Relaxed structures: P63/mmc TaS2(0001) on Pm-3m TmTl(111)

7 cells of TaS2(0001) on 3 of TmTl(111), with [1-540] along [1-21]; the film is strained by +3.3% and +3.3% in the plane and −1.2% along its normal. The learned potential PET-MAD placed the film on the substrate, for up to three pairs of terminations. DFT then relaxed up to 6 Å on each side of the interface, with the rest of the substrate held and the rest of the film rigid, and the same atoms of each slab alone.

The interface (28 S, 14 Ta, 18 Tl and 18 Tm atoms), relaxed in r2SCAN+rVV10:
78
Lattice="0 9.0811 0 -7.8644 -4.5405 0 0 0 38.4" pbc="T T F"
Tl -7.862 -1.507 7.504
Tl -2.619 -1.507 7.504
Tl -5.241 3.034 7.504
Tm -5.242 -3.025 8.445
Tm -7.863 1.516 8.445
Tm -2.62 1.516 8.445
Tl -5.247 0 9.353
Tl -0.004 0 9.353
Tl -2.625 4.541 9.353
Tm -2.625 -1.515 10.702
Tm -5.246 3.026 10.702
Tm -0.003 3.026 10.702
Tl -5.242 -3.025 11.77
Tl -2.621 1.516 11.77
Tl 0.001 6.056 11.77
Tm -5.243 0 12.899
Tm 0 0 12.899
Tm -2.622 4.541 12.899
Tl -2.622 -1.513 13.969
Tl -5.243 3.027 13.969
Tl 0 3.027 13.969
Tm -7.841 1.519 14.953
Tm -2.626 1.568 14.956
Tm -5.27 6.022 14.97
Tl -5.225 0.057 16.18
Tl -7.842 -4.517 16.267
Tl -2.529 4.519 16.266
Tm -2.616 -1.504 17.054
Tm -7.696 -1.582 17.337
Tm -5.238 3.16 17.319
Tl -7.714 1.447 18.238
Tl -2.599 1.724 18.235
Tl -4.998 6.102 18.471
Tm -4.864 0.065 19.739
Tm -1.029 -0.499 19.827
Tm -2.119 4.644 19.979
S -5.042 -1.809 21.631
S -2.791 0.72 21.573
S -6.13 1.423 21.626
S -0.514 3.35 21.575
S -3.978 4.003 21.619
S -1.637 6.655 21.61
S -7.223 4.689 21.658
Ta -2.406 2.722 23.136
Ta -6.922 -2.443 23.183
Ta -1.271 -0.517 23.201
Ta -4.657 0.109 23.192
Ta -5.771 3.341 23.202
Ta -0.142 5.303 23.159
Ta -3.531 5.975 23.163
S -0.562 3.387 24.65
S -5.033 -1.825 24.672
S -2.781 0.797 24.652
S -6.161 1.417 24.68
S -3.887 4.03 24.653
S -7.267 4.689 24.681
S -1.653 6.604 24.653
S -3.158 -1.175 27.638
S -6.529 -0.526 27.638
S -0.911 1.42 27.638
S -4.282 2.068 27.638
S -7.652 2.717 27.638
S -2.035 4.663 27.638
S -5.405 5.312 27.638
Ta -6.903 -2.476 29.148
Ta -1.286 -0.53 29.148
Ta -4.656 0.119 29.148
Ta -2.409 2.714 29.148
Ta -5.779 3.362 29.148
Ta -0.162 5.308 29.148
Ta -3.532 5.957 29.148
S -3.161 -1.18 30.673
S -6.532 -0.531 30.673
S -0.914 1.415 30.673
S -4.285 2.063 30.673
S -7.655 2.712 30.673
S -2.038 4.658 30.673
S -5.408 5.306 30.673

The strained slab of P63/mmc TaS2(0001) alone (28 S and 14 Ta atoms), relaxed in r2SCAN+rVV10:
42
Lattice="0 9.0811 0 -7.8644 -4.5405 0 0 0 22.4" pbc="T T F"
S -4.984 -1.816 6.666
S -2.737 0.779 6.666
S -6.108 1.427 6.666
S -0.49 3.373 6.665
S -3.86 4.022 6.666
S -7.231 4.67 6.666
S -1.613 6.616 6.666
Ta -6.856 -2.45 8.189
Ta -1.238 -0.503 8.189
Ta -4.608 0.145 8.189
Ta -2.361 2.74 8.189
Ta -5.731 3.388 8.189
Ta -0.115 5.333 8.19
Ta -3.484 5.983 8.19
S -4.984 -1.815 9.705
S -2.737 0.78 9.705
S -6.107 1.428 9.705
S -0.489 3.374 9.706
S -3.86 4.023 9.705
S -7.231 4.671 9.705
S -1.613 6.618 9.705
S -3.153 -1.126 12.696
S -6.524 -0.477 12.696
S -0.906 1.469 12.696
S -4.277 2.117 12.696
S -7.647 2.766 12.696
S -2.03 4.712 12.696
S -5.4 5.361 12.696
Ta -6.898 -2.427 14.206
Ta -1.28 -0.481 14.206
Ta -4.651 0.168 14.206
Ta -2.404 2.763 14.206
Ta -5.774 3.411 14.206
Ta -0.157 5.357 14.206
Ta -3.527 6.006 14.206
S -3.156 -1.131 15.731
S -6.527 -0.483 15.731
S -0.909 1.463 15.731
S -4.28 2.112 15.731
S -7.65 2.761 15.731
S -2.033 4.707 15.731
S -5.403 5.355 15.731

The interface (28 S, 14 Ta, 18 Tl and 18 Tm atoms), relaxed in r2SCAN+rVV10:
78
Lattice="0 9.0811 0 -7.8644 -4.5405 0 0 0 36" pbc="T T F"
Tm -7.862 -4.54 6.533
Tm -5.241 0.001 6.533
Tm -2.619 4.541 6.533
Tl -7.862 -1.514 7.056
Tl -5.241 3.027 7.056
Tl -2.619 7.567 7.056
Tm -2.621 1.512 8.451
Tm -5.242 6.053 8.451
Tm 0.001 6.052 8.451
Tl -7.864 -4.54 9.65
Tl -5.242 0.001 9.65
Tl -2.621 4.541 9.65
Tm -5.244 3.025 10.662
Tm -0.001 3.025 10.662
Tm -2.623 7.566 10.662
Tl -5.243 -3.027 11.818
Tl -2.622 1.514 11.818
Tl 0 6.054 11.818
Tm -5.243 0 12.889
Tm 0 0 12.889
Tm -2.622 4.541 12.889
Tl -5.23 3.043 14.007
Tl -0.019 3.019 14.008
Tl -2.581 7.538 14.023
Tm -5.295 -2.893 15.092
Tm -2.672 1.407 15.087
Tm -7.734 1.486 15.101
Tl -2.651 4.523 15.9
Tl -7.836 4.541 16.019
Tl -5.218 0.02 16.449
Tl -3.124 2.16 17.931
Tl -4.431 6.154 17.936
Tl -0.34 5.332 17.952
Tm -7.591 -2.348 18.316
Tm -2.029 -0.834 18.315
Tm -6.082 3.209 18.311
S -7.861 -4.53 20.094
S -5.694 -1.894 20.301
S -3.366 0.568 20.305
S -6.66 1.353 20.299
S -1.133 3.256 20.317
S -4.483 3.907 20.33
S -2.249 6.49 20.324
Ta -7.515 -2.596 21.834
Ta -1.853 -0.66 21.84
Ta -6.361 3.28 21.838
Ta -5.245 0.006 21.863
Ta -2.982 2.548 21.86
Ta -0.71 5.235 21.855
Ta -4.168 5.856 21.861
S -5.652 -1.928 23.343
S -0.002 0.014 23.305
S -3.359 0.636 23.347
S -6.726 1.338 23.342
S -1.126 3.275 23.33
S -4.485 3.901 23.34
S -2.261 6.491 23.338
S -3.76 -1.268 26.257
S -7.13 -0.619 26.257
S -1.512 1.327 26.257
S -4.883 1.975 26.257
S -2.636 4.57 26.257
S -6.006 5.218 26.257
S -0.389 7.164 26.257
Ta -7.504 -2.569 27.768
Ta -1.887 -0.623 27.768
Ta -5.257 0.026 27.768
Ta -3.01 2.62 27.768
Ta -6.381 3.269 27.768
Ta -0.763 5.215 27.768
Ta -4.134 5.864 27.768
S -3.762 -1.273 29.293
S -7.133 -0.625 29.293
S -1.516 1.321 29.293
S -4.886 1.97 29.293
S -2.639 4.565 29.293
S -6.009 5.213 29.293
S -0.392 7.159 29.293
